Relaxed structures: Fm-3m MgO(100) on P-43m Cu3NbSe4(100)

8 cells of MgO(100) on 2 of Cu3NbSe4(100), with [010] along [011]; the film is strained by −5.0% and −5.0% in the plane and +3.2% along its normal. The learned potential PET-MAD placed the film on the substrate, for up to three pairs of terminations. DFT then relaxed up to 6 Å on each side of the interface, with the rest of the substrate held and the rest of the film rigid, and the same atoms of each slab alone.

The strained slab of Fm-3m MgO(100) alone (72 Mg and 72 O atoms), relaxed in r2SCAN+rVV10:
144
Lattice="5.6223 5.6223 0 -5.6223 5.6223 0 0 0 30.72" pbc="T T F"
Mg 1.387 1.405 6.701
O -0.018 2.811 6.666
O 2.793 2.811 6.666
Mg -1.424 4.216 6.701
Mg 1.387 4.216 6.701
Mg 4.198 4.216 6.701
O -2.83 5.622 6.666
O -0.019 5.622 6.666
O 2.793 5.622 6.666
O 5.604 5.622 6.666
Mg -1.424 7.027 6.701
Mg 1.387 7.027 6.701
Mg 4.198 7.027 6.701
O -0.018 8.433 6.666
O 2.793 8.433 6.666
Mg 1.387 9.838 6.701
O 1.387 1.405 8.861
Mg -0.018 2.811 8.855
Mg 2.793 2.811 8.855
O -1.424 4.216 8.861
O 1.387 4.216 8.861
O 4.198 4.216 8.861
Mg -2.829 5.622 8.855
Mg -0.018 5.622 8.855
Mg 2.793 5.622 8.855
Mg 5.604 5.622 8.855
O -1.424 7.027 8.861
O 1.387 7.027 8.861
O 4.198 7.027 8.861
Mg -0.018 8.433 8.855
Mg 2.793 8.433 8.855
O 1.387 9.838 8.861
Mg 1.387 1.405 11.03
O -0.018 2.811 11.03
O 2.793 2.811 11.03
Mg -1.424 4.216 11.03
Mg 1.387 4.216 11.03
Mg 4.198 4.216 11.03
O -2.829 5.622 11.03
O -0.018 5.622 11.03
O 2.793 5.622 11.03
O 5.604 5.622 11.03
Mg -1.424 7.027 11.03
Mg 1.387 7.027 11.03
Mg 4.198 7.027 11.03
O -0.018 8.433 11.03
O 2.793 8.433 11.03
Mg 1.387 9.838 11.03
O 1.387 1.405 13.2
Mg -0.018 2.811 13.2
Mg 2.793 2.811 13.2
O -1.424 4.216 13.2
O 1.387 4.216 13.2
O 4.199 4.216 13.2
Mg -2.829 5.622 13.2
Mg -0.018 5.622 13.2
Mg 2.793 5.622 13.2
Mg 5.604 5.622 13.2
O -1.424 7.027 13.2
O 1.387 7.027 13.2
O 4.199 7.027 13.2
Mg -0.018 8.433 13.2
Mg 2.793 8.433 13.2
O 1.387 9.838 13.2
Mg 1.387 1.405 15.359
O -0.018 2.811 15.359
O 2.793 2.811 15.359
Mg -1.424 4.216 15.359
Mg 1.387 4.216 15.359
Mg 4.199 4.216 15.359
O -2.829 5.622 15.359
O -0.018 5.622 15.359
O 2.793 5.622 15.359
O 5.604 5.622 15.359
Mg -1.424 7.027 15.359
Mg 1.387 7.027 15.359
Mg 4.199 7.027 15.359
O -0.018 8.433 15.359
O 2.793 8.433 15.359
Mg 1.387 9.838 15.359
O 1.387 1.405 17.518
Mg -0.018 2.811 17.518
Mg 2.793 2.811 17.518
O -1.424 4.216 17.518
O 1.387 4.216 17.518
O 4.199 4.216 17.518
Mg -2.829 5.622 17.518
Mg -0.018 5.622 17.518
Mg 2.793 5.622 17.518
Mg 5.604 5.622 17.518
O -1.424 7.027 17.518
O 1.387 7.027 17.518
O 4.199 7.027 17.518
Mg -0.018 8.433 17.518
Mg 2.793 8.433 17.518
O 1.387 9.838 17.518
Mg 1.386 1.405 19.681
O -0.02 2.81 19.659
O 2.792 2.81 19.659
Mg -1.425 4.216 19.681
Mg 1.386 4.216 19.681
Mg 4.197 4.216 19.681
O -2.831 5.622 19.659
O -0.019 5.622 19.659
O 2.792 5.622 19.659
O 5.603 5.622 19.659
Mg -1.425 7.027 19.681
Mg 1.386 7.027 19.681
Mg 4.197 7.027 19.681
O -0.02 8.433 19.659
O 2.792 8.433 19.659
Mg 1.386 9.838 19.681
O 1.385 1.405 21.814
Mg -0.02 2.81 21.834
Mg 2.791 2.81 21.834
O -1.426 4.216 21.814
O 1.385 4.216 21.814
O 4.196 4.216 21.814
Mg -2.832 5.621 21.834
Mg -0.02 5.621 21.834
Mg 2.791 5.621 21.834
Mg 5.602 5.621 21.834
O -1.426 7.027 21.814
O 1.385 7.027 21.814
O 4.196 7.027 21.814
Mg -0.02 8.432 21.834
Mg 2.791 8.432 21.834
O 1.385 9.838 21.814
Mg 1.385 1.405 23.989
O -0.021 2.81 23.995
O 2.79 2.81 23.995
Mg -1.426 4.216 23.989
Mg 1.385 4.216 23.989
Mg 4.196 4.216 23.989
O -2.832 5.622 23.995
O -0.021 5.622 23.995
O 2.791 5.622 23.995
O 5.602 5.622 23.995
Mg -1.426 7.027 23.989
Mg 1.385 7.027 23.989
Mg 4.196 7.027 23.989
O -0.021 8.433 23.995
O 2.791 8.433 23.995
Mg 1.385 9.838 23.989
